Relaxed structures from a DFT study of the reaction O-SiH(NMe2)2* + O3 → O-SiH(NMe2)(NMeCH2-OOOH)* (oxidant's insertion; following O-H* + SiH(NMe2)3 → O-SiH(NMe2)2* + HNMe2; the grafted Si is bonded to one O of the surface) on α-cristobalite SiO2(101) with 4.9 single silanols per nm²

They can include metastable forms and reference structures, such as a clean host or a free molecule. Learned potentials proposed many of the starting structures, and made any amorphous part.

A slab (C4H28N2O67Si33), relaxed in r2SCAN+rVV10 with the first 40 atoms held:
134
Lattice="12.8567 0 0 -2.0524 12.6918 0 0 0 27.5" pbc="T T F"
H 7.08 2.814 6
H 3.353 5.987 6
H -0.375 9.16 6
H 8.755 12.333 6
H 1.73 0.184 6.474
H 10.859 3.357 6.474
H 7.132 6.53 6.474
H 3.405 9.703 6.474
O 5.86 1.102 7.332
O 2.133 4.275 7.332
O 11.262 7.448 7.332
O 7.535 10.621 7.332
Si 6.589 2.542 7.355
Si 2.862 5.715 7.355
Si -0.866 8.888 7.355
Si 8.264 12.061 7.355
Si 2.254 0.295 7.843
O 9.267 0.518 7.773
Si 11.383 3.467 7.843
O 5.539 3.691 7.773
Si 7.656 6.64 7.843
O 1.812 6.864 7.773
Si 3.929 9.813 7.843
O 10.941 10.037 7.773
O 0 2.816 7.898
O 9.129 5.989 7.898
O 5.402 9.162 7.898
O 1.675 12.335 7.898
Si 5.232 0.017 8.345
O 2.383 1.84 8.29
Si 1.505 3.19 8.345
O 11.512 5.013 8.29
Si 10.634 6.363 8.345
O 7.785 8.186 8.29
Si 6.907 9.536 8.345
O 4.058 11.358 8.29
O 7.806 2.577 8.414
O 4.078 5.75 8.414
O 0.351 8.923 8.414
O 9.481 12.096 8.414
Si 9.103 1.721 8.839
Si 10.775 11.237 8.85
O 10.409 2.672 8.866
Si 5.38 4.89 8.855
O 6.68 5.85 8.864
Si 1.651 8.068 8.862
O 2.955 9.02 8.863
O -0.774 12.188 8.865
O 5.303 0.646 9.822
O 1.502 3.798 9.845
O 10.671 7.021 9.814
O 6.919 10.167 9.831
O 8.876 1.133 10.322
O 10.527 10.667 10.339
O 5.222 4.3 10.353
O 1.473 7.541 10.382
O 9.267 5.321 11.22
O 1.788 11.683 11.245
Si 4.637 0.399 11.262
Si 0.92 3.57 11.336
Si 10.024 6.752 11.259
O 5.524 8.502 11.306
Si 6.298 9.92 11.295
O 0.152 2.149 11.395
O 3.63 1.618 11.561
O 8.978 7.929 11.613
O -0.085 4.777 11.715
O 5.28 11.123 11.657
Si 9.448 1.331 11.817
Si 5.725 4.505 11.882
Si 1.954 7.735 11.923
O -0.306 10.192 11.942
Si 11.075 10.831 11.852
O 10.894 0.643 11.951
O 7.211 3.912 12.123
O 3.425 7.111 12.139
O 9.602 2.892 12.2
Si 8.768 4.267 12.347
O 5.802 6.068 12.259
Si 1.188 10.653 12.35
O -1.641 12.379 12.289
O 5.795 0.413 12.394
Si 12.392 1.046 12.413
O 2.132 3.591 12.41
O 11.187 6.78 12.374
Si 4.975 7.447 12.414
O 2.054 9.291 12.366
O 7.483 9.956 12.394
O 8.401 0.609 12.817
Si 3.436 2.698 12.751
Si -0.355 5.943 12.812
Si 8.78 9.062 12.755
O 10.075 10.024 12.839
Si 5.09 12.288 12.752
O 4.715 3.691 12.85
O 0.917 6.939 12.875
O 9.012 4.904 13.83
O 1.258 11.352 13.816
O 12.313 1.575 13.932
O 5.163 8.051 13.909
H 1.103 12.306 13.875
O 3.269 1.793 14.085
H 9.936 4.922 14.126
H 6.073 8.199 14.197
O 8.423 8.356 14.18
O 4.932 11.64 14.226
H 0.148 2.118 14.345
O -0.77 5.339 14.256
H 8.795 7.483 14.34
H 7.064 2.506 14.383
H -0.156 4.75 14.741
H 5.571 1.742 14.932
H 2.932 2.17 14.93
O 0.973 3.499 15.231
C 6.529 2.14 15.267
H 9.223 1.905 15.521
Si 4.923 12.156 15.761
H 6.349 2.997 15.924
H 3.643 9.797 15.852
H 1.956 10.326 15.85
N 7.311 1.127 15.961
H 3.503 0.046 16.41
C 8.619 1.595 16.383
C 2.913 10.418 16.373
N 3.324 11.808 16.377
O 1.446 3.365 16.465
H 5.909 11.376 16.53
O 2.49 2.591 16.553
H 9.155 0.811 16.916
C 4.441 0.026 16.982
H 4.845 1.033 17.031
H 8.508 2.462 17.043
H 2.787 10.053 17.4
H 2.135 12.387 17.996

A slab (C4H28N2O67Si33), relaxed in r2SCAN+rVV10 with the first 40 atoms held:
134
Lattice="12.8567 0 0 -2.0524 12.6918 0 0 0 27.5" pbc="T T F"
H 7.08 2.814 6
H 3.353 5.987 6
H -0.375 9.16 6
H 8.755 12.333 6
H 1.73 0.184 6.474
H 10.859 3.357 6.474
H 7.132 6.53 6.474
H 3.405 9.703 6.474
O 5.86 1.102 7.332
O 2.133 4.275 7.332
O 11.262 7.448 7.332
O 7.535 10.621 7.332
Si 6.589 2.542 7.355
Si 2.862 5.715 7.355
Si -0.866 8.888 7.355
Si 8.264 12.061 7.355
Si 2.254 0.295 7.843
O 9.267 0.518 7.773
Si 11.383 3.467 7.843
O 5.539 3.691 7.773
Si 7.656 6.64 7.843
O 1.812 6.864 7.773
Si 3.929 9.813 7.843
O 10.941 10.037 7.773
O 0 2.816 7.898
O 9.129 5.989 7.898
O 5.402 9.162 7.898
O 1.675 12.335 7.898
Si 5.232 0.017 8.345
O 2.383 1.84 8.29
Si 1.505 3.19 8.345
O 11.512 5.013 8.29
Si 10.634 6.363 8.345
O 7.785 8.186 8.29
Si 6.907 9.536 8.345
O 4.058 11.358 8.29
O 7.806 2.577 8.414
O 4.078 5.75 8.414
O 0.351 8.923 8.414
O 9.481 12.096 8.414
Si 9.102 1.721 8.839
Si 10.774 11.238 8.849
O 10.409 2.671 8.866
Si 5.38 4.891 8.853
O 6.68 5.849 8.863
Si 1.651 8.067 8.86
O 2.955 9.021 8.863
O -0.773 12.187 8.866
O 5.284 0.648 9.827
O 1.51 3.802 9.839
O 10.684 7.004 9.824
O 6.925 10.167 9.83
O 8.865 1.133 10.32
O 5.221 4.297 10.349
O 10.525 10.671 10.339
O 1.476 7.535 10.377
O 9.284 5.294 11.223
Si 4.655 0.384 11.282
Si 0.922 3.556 11.322
Si 10.045 6.722 11.273
O 5.551 8.481 11.298
Si 6.316 9.904 11.297
O 1.819 11.66 11.26
O 0.182 2.12 11.366
O 3.635 1.58 11.636
O 9.001 7.9 11.631
O -0.102 4.747 11.689
O 5.292 11.095 11.672
Si 9.463 1.313 11.807
Si 11.089 10.81 11.847
O 10.92 0.64 11.894
Si 5.739 4.492 11.873
Si 1.97 7.711 11.915
O -0.29 10.172 11.912
O 7.221 3.887 12.099
O 3.445 7.092 12.114
O 9.616 2.868 12.212
Si 8.775 4.24 12.345
O 5.825 6.053 12.258
Si 1.199 10.625 12.347
O -1.62 12.355 12.31
O 5.831 0.403 12.395
Si 12.413 1.024 12.386
O 2.141 3.618 12.385
O 11.197 6.733 12.405
Si 4.992 7.43 12.404
O 2.062 9.262 12.376
O 7.509 9.938 12.388
O 8.44 0.571 12.817
Si 3.43 2.72 12.766
O 4.732 3.681 12.844
Si -0.33 5.899 12.81
Si 8.799 9.042 12.761
O 10.098 10.001 12.839
Si 5.116 12.265 12.766
O 0.94 6.897 12.858
O 8.998 4.877 13.831
O 1.241 11.312 13.821
O 12.344 1.612 13.885
O 5.162 8.038 13.899
H 1.019 12.25 13.894
O 3.177 1.947 14.171
H 9.911 4.858 14.155
H 6.067 8.191 14.199
O 8.438 8.351 14.192
O 4.95 11.627 14.241
O -0.68 5.267 14.26
H 6.957 2.49 14.36
H 8.806 7.477 14.36
H 0.119 1.354 14.575
H 2.504 2.375 14.742
H -0.033 4.694 14.707
H 5.494 1.725 14.989
C 6.464 2.134 15.272
H 9.163 1.942 15.43
O 1.265 3.5 15.503
H 3.645 9.797 15.806
Si 4.919 12.163 15.774
H 6.302 3.003 15.92
H 1.956 10.31 15.855
N 7.28 1.141 15.954
O 0.913 1.468 16.284
C 8.597 1.632 16.318
H 3.505 0.041 16.44
O 0.734 2.745 16.449
C 2.924 10.402 16.356
N 3.326 11.795 16.379
H 5.924 11.409 16.544
H 9.166 0.861 16.836
H 8.502 2.503 16.974
C 2.39 12.687 17.012
H 4.855 0.997 17.095
H 2.827 10.015 17.377
H 2.136 12.324 18.015

A slab (C4H28N2O67Si33), relaxed in r2SCAN+rVV10 with the first 40 atoms held:
134
Lattice="12.8567 0 0 -2.0524 12.6918 0 0 0 27.5" pbc="T T F"
H 7.08 2.814 6
H 3.353 5.987 6
H -0.375 9.16 6
H 8.755 12.333 6
H 1.73 0.184 6.474
H 10.859 3.357 6.474
H 7.132 6.53 6.474
H 3.405 9.703 6.474
O 5.86 1.102 7.332
O 2.133 4.275 7.332
O 11.262 7.448 7.332
O 7.535 10.621 7.332
Si 6.589 2.542 7.355
Si 2.862 5.715 7.355
Si -0.866 8.888 7.355
Si 8.264 12.061 7.355
Si 2.254 0.295 7.843
O 9.267 0.518 7.773
Si 11.383 3.467 7.843
O 5.539 3.691 7.773
Si 7.656 6.64 7.843
O 1.812 6.864 7.773
Si 3.929 9.813 7.843
O 10.941 10.037 7.773
O 0 2.816 7.898
O 9.129 5.989 7.898
O 5.402 9.162 7.898
O 1.675 12.335 7.898
Si 5.232 0.017 8.345
O 2.383 1.84 8.29
Si 1.505 3.19 8.345
O 11.512 5.013 8.29
Si 10.634 6.363 8.345
O 7.785 8.186 8.29
Si 6.907 9.536 8.345
O 4.058 11.358 8.29
O 7.806 2.577 8.414
O 4.078 5.75 8.414
O 0.351 8.923 8.414
O 9.481 12.096 8.414
Si 9.103 1.721 8.839
Si 5.382 4.892 8.849
Si 10.775 11.237 8.849
O 10.409 2.672 8.866
O 6.679 5.853 8.862
Si 1.65 8.065 8.856
O 2.953 9.021 8.863
O -0.774 12.188 8.867
O 5.254 0.64 9.832
O 1.526 3.8 9.846
O 10.679 7.022 9.812
O 6.921 10.174 9.83
O 8.872 1.137 10.323
O 5.238 4.298 10.343
O 10.534 10.656 10.335
O 1.474 7.49 10.357
O 9.291 5.307 11.216
Si 4.634 0.405 11.3
O 0.164 2.124 11.324
Si 0.933 3.548 11.329
Si 10.043 6.739 11.259
O 5.528 8.508 11.293
Si 6.313 9.919 11.299
O 1.825 11.671 11.326
O 8.994 7.909 11.623
O 3.639 1.617 11.659
O -0.09 4.744 11.704
O 5.302 11.117 11.691
Si 9.473 1.33 11.808
Si 11.099 10.802 11.844
O 10.922 0.644 11.907
Si 5.76 4.513 11.861
Si 1.987 7.68 11.884
O -0.285 10.156 11.924
O 7.235 3.893 12.106
O 3.458 7.047 12.088
O 9.635 2.886 12.201
O 5.87 6.08 12.224
Si 8.788 4.253 12.342
O 2.106 9.24 12.286
O -1.619 12.352 12.281
O 5.841 0.44 12.384
Si 12.429 1.024 12.354
O 2.114 3.571 12.436
O 11.213 6.765 12.368
Si 4.995 7.428 12.384
O 7.504 9.939 12.391
Si 1.208 10.584 12.363
O 8.45 0.597 12.824
Si 3.456 2.746 12.815
O 4.735 3.741 12.833
Si -0.332 5.918 12.796
Si 8.798 9.046 12.759
O 10.097 10.005 12.837
Si 5.123 12.305 12.76
O 0.955 6.897 12.855
O 9.021 4.897 13.824
O 12.435 1.638 13.851
O 5.143 8.029 13.887
O 1.129 11.185 13.859
H 9.942 4.904 14.13
O -0.746 5.33 14.249
H 6.046 8.179 14.195
O 8.445 8.346 14.188
O 4.917 11.701 14.247
H 6.269 1.764 14.33
O 3.402 2.055 14.269
H 8.798 7.462 14.336
H 1.927 11.416 14.365
H 0.143 1.244 14.528
H 2.583 2.015 14.791
H -0.118 4.792 14.759
H 7.471 2.697 15.246
C 6.56 2.089 15.325
O 1.165 3.781 15.617
H 5.758 2.729 15.709
H 3.418 9.47 15.777
Si 4.539 11.992 15.784
H 1.694 9.777 16.013
O 1.286 1.641 16.078
N 2.9 11.492 16.074
N 6.782 0.962 16.208
O 0.747 2.806 16.348
C 2.697 10.067 16.338
H 4.114 0.696 16.405
H 0.914 12.043 16.442
H 5.43 11.209 16.664
C 1.924 12.355 16.724
H 2.795 9.836 17.406
C 7.065 1.329 17.576
H 7.935 1.994 17.621
H 1.999 12.304 17.819
H 6.215 1.865 18.018
H 7.273 0.445 18.18

A slab (C4H28N2O67Si33), relaxed in r2SCAN+rVV10 with the first 40 atoms held:
134
Lattice="12.8567 0 0 -2.0524 12.6918 0 0 0 27.5" pbc="T T F"
H 7.08 2.814 6
H 3.353 5.987 6
H -0.375 9.16 6
H 8.755 12.333 6
H 1.73 0.184 6.474
H 10.859 3.357 6.474
H 7.132 6.53 6.474
H 3.405 9.703 6.474
O 5.86 1.102 7.332
O 2.133 4.275 7.332
O 11.262 7.448 7.332
O 7.535 10.621 7.332
Si 6.589 2.542 7.355
Si 2.862 5.715 7.355
Si -0.866 8.888 7.355
Si 8.264 12.061 7.355
Si 2.254 0.294 7.843
O 9.266 0.518 7.774
Si 11.383 3.467 7.843
O 5.539 3.691 7.774
Si 7.656 6.64 7.843
O 1.812 6.864 7.774
Si 3.929 9.813 7.843
O 10.942 10.037 7.774
O 0 2.816 7.898
O 9.129 5.989 7.898
O 5.402 9.162 7.898
O 1.675 12.335 7.898
Si 5.232 0.017 8.345
O 2.383 1.84 8.29
Si 1.505 3.19 8.345
O 11.512 5.013 8.29
Si 10.634 6.363 8.345
O 7.785 8.186 8.29
Si 6.907 9.536 8.345
O 4.058 11.358 8.29
O 7.806 2.577 8.414
O 4.078 5.75 8.414
O 0.351 8.923 8.414
O 9.48 12.096 8.414
Si 9.104 1.721 8.843
Si 10.776 11.238 8.849
O 10.408 2.673 8.865
Si 5.379 4.89 8.853
O 6.679 5.849 8.864
Si 1.651 8.068 8.861
O 2.957 9.018 8.863
O -0.774 12.19 8.866
O 5.268 0.654 9.824
O 1.543 3.805 9.836
O 10.666 7.003 9.825
O 6.921 10.161 9.832
O 8.884 1.141 10.33
O 5.205 4.298 10.347
O 10.539 10.669 10.341
O 1.462 7.545 10.382
O 9.216 5.332 11.234
O 1.786 11.641 11.209
Si 4.601 0.377 11.262
O 0.076 2.169 11.279
Si 0.903 3.56 11.294
Si 10.005 6.746 11.269
O 5.498 8.506 11.299
Si 6.28 9.922 11.289
O 3.57 1.57 11.604
O -0.095 4.788 11.622
O 8.987 7.947 11.619
O 5.27 11.134 11.63
Si 9.416 1.348 11.841
Si 5.685 4.502 11.881
Si 1.934 7.729 11.925
Si 11.06 10.852 11.861
O 10.871 0.684 12.016
O -0.322 10.223 12.005
O 7.165 3.901 12.132
O 3.403 7.103 12.144
O 9.565 2.911 12.221
O 5.778 6.068 12.252
O -1.665 12.41 12.276
O 5.763 0.395 12.39
Si 12.396 1.091 12.364
O 2.064 3.546 12.419
Si 8.714 4.276 12.362
O 11.163 6.747 12.398
Si 4.955 7.447 12.407
O 2.038 9.281 12.38
O 7.457 9.951 12.397
Si 1.19 10.659 12.362
Si 5.065 12.278 12.749
O 8.364 0.609 12.819
Si 3.394 2.686 12.772
O 4.652 3.702 12.831
Si -0.362 5.903 12.763
Si 8.764 9.076 12.76
O 10.043 10.063 12.842
O 0.888 6.923 12.865
O 12.561 1.763 13.832
O 8.946 4.93 13.839
O 1.226 11.471 13.765
O 5.137 8.055 13.901
H 3.026 1.016 14.181
O 3.26 1.953 14.212
H 9.862 4.915 14.151
O -0.713 5.17 14.177
H 6.042 8.216 14.198
O 8.417 8.371 14.186
O 4.888 11.59 14.193
H -0.309 4.309 14.336
H 8.783 7.496 14.35
H 1.961 11.375 14.431
H 0.067 1.185 14.527
H 6.112 1.583 14.526
O -1.311 11.43 15.134
H 3.348 9.23 15.259
C 6.407 1.834 15.543
H 7.267 2.513 15.494
H 1.635 9.477 15.659
O -1.246 12.592 15.701
O -0.974 10.444 15.843
Si 4.5 11.738 15.756
N 2.845 11.173 15.917
H 5.569 2.378 15.997
C 2.663 9.719 15.954
N 6.737 0.646 16.31
H 0.892 11.617 16.53
H 5.372 10.861 16.565
H 4.11 0.254 16.726
C 1.924 11.867 16.806
H 2.827 9.315 16.96
C 7.05 0.919 17.697
H 7.882 1.629 17.769
H 2.051 11.567 17.855
H 7.34 0.004 18.214
H 6.192 1.357 18.223

A slab (C4H28N2O64Si33), relaxed in r2SCAN+rVV10 with the first 40 atoms held:
131
Lattice="12.8567 0 0 -2.0524 12.6918 0 0 0 27.5" pbc="T T F"
H 7.08 2.814 6
H 3.353 5.987 6
H -0.375 9.16 6
H 8.755 12.333 6
H 1.73 0.184 6.474
H 10.859 3.357 6.474
H 7.132 6.53 6.474
H 3.405 9.703 6.474
O 5.86 1.102 7.332
O 2.133 4.275 7.332
O 11.262 7.448 7.332
O 7.535 10.621 7.332
Si 6.589 2.542 7.355
Si 2.862 5.715 7.355
Si -0.866 8.888 7.355
Si 8.264 12.061 7.355
Si 2.254 0.294 7.843
O 9.266 0.518 7.774
Si 11.383 3.467 7.843
O 5.539 3.691 7.774
Si 7.656 6.64 7.843
O 1.812 6.864 7.774
Si 3.929 9.813 7.843
O 10.942 10.037 7.774
O 0 2.816 7.898
O 9.129 5.989 7.898
O 5.402 9.162 7.898
O 1.675 12.335 7.898
Si 5.232 0.017 8.345
O 2.383 1.84 8.29
Si 1.505 3.19 8.345
O 11.512 5.013 8.29
Si 10.634 6.363 8.345
O 7.785 8.186 8.29
Si 6.907 9.536 8.345
O 4.058 11.358 8.29
O 7.806 2.577 8.414
O 4.078 5.75 8.414
O 0.351 8.923 8.414
O 9.48 12.096 8.414
Si 9.108 1.722 8.848
O 10.408 2.677 8.863
Si 5.377 4.891 8.856
O 6.679 5.847 8.863
Si 1.647 8.065 8.853
O 2.954 9.016 8.866
Si 10.779 11.239 8.852
O -0.774 12.193 8.864
O 5.268 0.643 9.831
O 1.535 3.835 9.821
O 10.66 7.01 9.82
O 6.911 10.147 9.841
O 8.932 1.151 10.346
O 1.414 7.501 10.348
O 5.19 4.313 10.354
O 10.574 10.674 10.351
O 0.086 2.155 11.222
O 9.176 5.36 11.22
O 1.766 11.646 11.224
Si 4.598 0.375 11.27
Si 0.866 3.576 11.26
Si 9.98 6.766 11.256
O 5.479 8.514 11.334
Si 6.269 9.927 11.305
O 3.569 1.577 11.601
O -0.16 4.773 11.6
O 8.976 7.981 11.593
O 5.271 11.153 11.636
Si 9.406 1.387 11.874
Si 5.656 4.515 11.895
Si 1.912 7.673 11.88
Si 11.065 10.873 11.881
O 3.377 7.029 12.047
O 10.871 0.766 12.144
O 7.135 3.916 12.14
O -0.322 10.249 12.091
O 9.533 2.954 12.242
O 5.755 6.075 12.286
O 2.044 9.232 12.294
O -1.665 12.437 12.272
O 5.735 0.379 12.42
Si 12.423 1.13 12.37
O 2.027 3.581 12.386
Si 8.677 4.319 12.364
O 11.137 6.76 12.386
Si 4.895 7.44 12.406
O 7.441 9.95 12.422
Si 1.221 10.617 12.359
Si 3.342 2.707 12.741
Si -0.402 5.894 12.746
O 8.338 0.634 12.818
O 4.615 3.699 12.831
O 0.868 6.888 12.838
Si 8.766 9.083 12.766
O 10.025 10.097 12.841
Si 5.052 12.281 12.781
O -0.203 1.83 13.828
O 8.905 5.009 13.825
O 1.393 11.335 13.817
O 4.92 8.04 13.906
H 0.706 1.795 14.161
O 2.988 1.978 14.157
H 9.816 4.991 14.152
O -0.761 5.162 14.157
H 8.676 7.402 14.243
O 8.514 8.35 14.19
H 2.257 11.243 14.236
O 4.856 11.605 14.226
H 3.313 1.077 14.271
H -0.409 4.276 14.296
H 5.735 8.405 14.268
H 8.87 12.347 14.696
H 9.421 1.608 15.149
H 6.32 9.935 15.405
H 8.507 10.81 15.505
Si 5.753 11.293 15.589
C 8.451 11.895 15.603
H 3.185 10.309 15.837
N 7.08 12.318 15.82
C 8.989 1.058 15.995
H 7.935 1.334 16.071
H 9.086 12.192 16.447
C 3.287 10.909 16.744
H 2.524 11.7 16.733
H 9.496 1.397 16.907
N 4.63 11.442 16.859
H 3.059 10.244 17.585
C 4.951 11.927 18.184
H 5.985 12.27 18.218
H 6.355 0.075 18.465
H 4.825 11.142 18.941

A slab (C4H28N2O67Si33), relaxed in r2SCAN+rVV10 with the first 40 atoms held:
134
Lattice="12.8567 0 0 -2.0524 12.6918 0 0 0 27.5" pbc="T T F"
H 7.08 2.814 6
H 3.353 5.987 6
H -0.375 9.16 6
H 8.755 12.333 6
H 1.73 0.184 6.474
H 10.859 3.357 6.474
H 7.132 6.53 6.474
H 3.405 9.703 6.474
O 5.86 1.102 7.332
O 2.133 4.275 7.332
O 11.262 7.448 7.332
O 7.535 10.621 7.332
Si 6.589 2.542 7.355
Si 2.862 5.715 7.355
Si -0.866 8.888 7.355
Si 8.264 12.061 7.355
Si 2.254 0.295 7.843
O 9.267 0.518 7.773
Si 11.383 3.467 7.843
O 5.539 3.691 7.773
Si 7.656 6.64 7.843
O 1.812 6.864 7.773
Si 3.929 9.813 7.843
O 10.941 10.037 7.773
O 0 2.816 7.898
O 9.129 5.989 7.898
O 5.402 9.162 7.898
O 1.675 12.335 7.898
Si 5.232 0.017 8.345
O 2.383 1.84 8.29
Si 1.505 3.19 8.345
O 11.512 5.013 8.29
Si 10.634 6.363 8.345
O 7.785 8.186 8.29
Si 6.907 9.536 8.345
O 4.058 11.358 8.29
O 7.806 2.577 8.414
O 4.078 5.75 8.414
O 0.351 8.923 8.414
O 9.481 12.096 8.414
Si 9.104 1.72 8.848
Si 5.381 4.892 8.848
Si 10.777 11.239 8.849
O 10.409 2.672 8.864
O 6.68 5.851 8.862
Si 1.65 8.065 8.855
O 2.953 9.02 8.864
O -0.773 12.19 8.867
O 5.224 0.655 9.833
O 1.532 3.805 9.834
O 10.672 7.011 9.821
O 6.946 10.162 9.827
O 8.893 1.149 10.343
O 5.218 4.296 10.337
O 10.549 10.674 10.345
O 1.458 7.503 10.358
O 9.266 5.308 11.224
Si 4.612 0.411 11.306
O 0.116 2.141 11.302
Si 0.903 3.557 11.296
Si 10.021 6.739 11.266
O 5.488 8.532 11.287
Si 6.292 9.934 11.28
O 1.803 11.666 11.294
O -0.124 4.761 11.624
O 8.983 7.922 11.618
O 5.297 11.165 11.581
O 3.589 1.592 11.711
Si 9.433 1.335 11.856
Si 5.724 4.528 11.859
Si 1.962 7.675 11.889
Si 11.073 10.827 11.866
O 10.895 0.674 12.012
O -0.306 10.197 11.999
O 7.194 3.903 12.103
O 3.433 7.049 12.088
O 5.847 6.099 12.2
O 9.582 2.894 12.256
O 2.077 9.235 12.311
O -1.645 12.378 12.316
O 5.807 0.425 12.396
Si 12.417 1.066 12.379
O 2.07 3.592 12.408
Si 8.74 4.269 12.359
O 11.186 6.761 12.389
Si 4.97 7.443 12.377
O 7.466 9.943 12.392
Si 1.215 10.596 12.356
Si 5.085 12.266 12.743
O 8.4 0.581 12.845
Si 3.411 2.775 12.82
O 4.679 3.775 12.821
Si -0.355 5.895 12.757
O 0.92 6.885 12.845
Si 8.765 9.054 12.758
O 10.056 10.029 12.838
O 8.952 4.953 13.826
O 1.214 11.26 13.841
O 12.569 1.739 13.852
O 5.102 8.032 13.882
O 4.87 11.487 14.134
H 9.858 4.924 14.164
O -0.717 5.191 14.182
H 5.99 8.233 14.201
O 8.424 8.347 14.183
O 3.315 2.234 14.328
H 8.721 7.439 14.307
H -0.273 4.362 14.39
H 1.985 11.4 14.448
H 0.098 1.182 14.543
H 0.047 12.132 14.535
H 2.68 1.571 14.633
H 6.798 2.313 14.807
O 1.606 0.035 15.168
H 3.27 9.449 15.224
H 5.287 1.518 15.279
C 6.265 1.833 15.64
Si 4.64 11.805 15.722
H 8.93 1.573 15.895
H 1.679 9.691 15.956
N 2.957 11.385 16.026
C 2.742 9.917 16.057
N 7.018 0.71 16.183
H 6.102 2.592 16.414
O 0.032 12.264 16.41
H 5.538 10.908 16.481
O 3.326 0.327 16.68
C 8.328 1.096 16.68
H 8.874 0.227 17.05
H 3.113 9.472 16.986
C 2.268 12.094 17.091
H 8.225 1.809 17.505
H 5.008 0.068 17.625
H 1.827 11.386 17.799

A slab (C4H28N2O67Si33), relaxed in r2SCAN+rVV10 with the first 40 atoms held:
134
Lattice="12.8567 0 0 -2.0524 12.6918 0 0 0 27.5" pbc="T T F"
H 7.08 2.814 6
H 3.353 5.987 6
H -0.375 9.16 6
H 8.755 12.333 6
H 1.73 0.184 6.474
H 10.859 3.357 6.474
H 7.132 6.53 6.474
H 3.405 9.703 6.474
O 5.86 1.102 7.332
O 2.133 4.275 7.332
O 11.262 7.448 7.332
O 7.535 10.621 7.332
Si 6.589 2.542 7.355
Si 2.862 5.715 7.355
Si -0.866 8.888 7.355
Si 8.264 12.061 7.355
Si 2.254 0.295 7.843
O 9.267 0.518 7.773
Si 11.383 3.467 7.843
O 5.539 3.691 7.773
Si 7.656 6.64 7.843
O 1.812 6.864 7.773
Si 3.929 9.813 7.843
O 10.941 10.037 7.773
O 0 2.816 7.898
O 9.129 5.989 7.898
O 5.402 9.162 7.898
O 1.675 12.335 7.898
Si 5.232 0.017 8.345
O 2.383 1.84 8.29
Si 1.505 3.19 8.345
O 11.512 5.013 8.29
Si 10.634 6.363 8.345
O 7.785 8.186 8.29
Si 6.907 9.536 8.345
O 4.058 11.358 8.29
O 7.806 2.577 8.414
O 4.078 5.75 8.414
O 0.351 8.923 8.414
O 9.481 12.096 8.414
Si 9.104 1.72 8.848
Si 5.381 4.892 8.848
Si 10.776 11.239 8.849
O 10.409 2.672 8.864
O 6.68 5.851 8.862
Si 1.65 8.065 8.855
O 2.953 9.02 8.864
O -0.773 12.189 8.867
O 5.224 0.655 9.832
O 1.534 3.804 9.835
O 10.673 7.011 9.82
O 6.944 10.163 9.827
O 8.892 1.148 10.343
O 5.219 4.296 10.337
O 10.546 10.672 10.344
O 1.46 7.503 10.359
O 9.27 5.304 11.222
Si 4.612 0.407 11.306
O 0.116 2.137 11.299
Si 0.905 3.553 11.296
Si 10.023 6.736 11.265
O 5.492 8.529 11.287
Si 6.294 9.932 11.281
O 1.805 11.662 11.289
O -0.122 4.757 11.626
O 8.983 7.918 11.619
O 5.297 11.16 11.59
O 3.588 1.587 11.715
Si 9.433 1.332 11.856
Si 5.726 4.526 11.858
Si 1.964 7.674 11.89
Si 11.074 10.824 11.863
O 10.895 0.67 12.011
O -0.304 10.193 11.989
O 7.197 3.903 12.101
O 3.435 7.05 12.089
O 5.849 6.097 12.201
O 9.584 2.891 12.254
O 2.078 9.234 12.314
O -1.644 12.375 12.312
O 5.807 0.423 12.395
Si 12.417 1.063 12.376
O 2.071 3.587 12.41
Si 8.743 4.267 12.357
O 11.188 6.759 12.388
Si 4.973 7.442 12.376
O 7.47 9.941 12.391
Si 1.215 10.595 12.353
Si 5.083 12.265 12.749
O 8.4 0.578 12.846
Si 3.413 2.772 12.823
O 4.681 3.773 12.819
Si -0.353 5.892 12.756
O 0.922 6.883 12.845
Si 8.768 9.051 12.758
O 10.061 10.024 12.837
O 8.958 4.951 13.824
O 1.213 11.266 13.833
O 12.57 1.733 13.85
O 5.108 8.032 13.881
O 4.863 11.49 14.141
H 9.865 4.923 14.16
O -0.714 5.19 14.182
H 5.998 8.226 14.2
O 8.427 8.344 14.183
O 3.322 2.235 14.333
H 8.721 7.434 14.304
H -0.275 4.357 14.385
H 0.113 1.18 14.536
H 1.973 11.362 14.47
H 0.057 12.146 14.516
H 2.689 1.571 14.64
H 6.865 2.303 14.96
H 3.28 9.378 15.139
O 1.62 0.053 15.15
H 5.338 1.427 15.158
C 6.238 1.756 15.677
Si 4.611 11.738 15.736
H 1.677 9.57 15.862
C 2.735 9.809 15.981
N 2.925 11.281 15.997
N 6.953 0.628 16.258
H 8.861 1.54 16.288
O 0.005 12.245 16.393
H 5.924 2.459 16.456
H 5.501 10.825 16.483
O 3.33 0.238 16.699
H 3.105 9.341 16.899
C 8.166 1.014 16.955
C 2.22 11.944 17.084
H 8.675 0.137 17.356
H 1.724 11.206 17.72
H 2.908 12.542 17.692
H 7.931 1.684 17.79
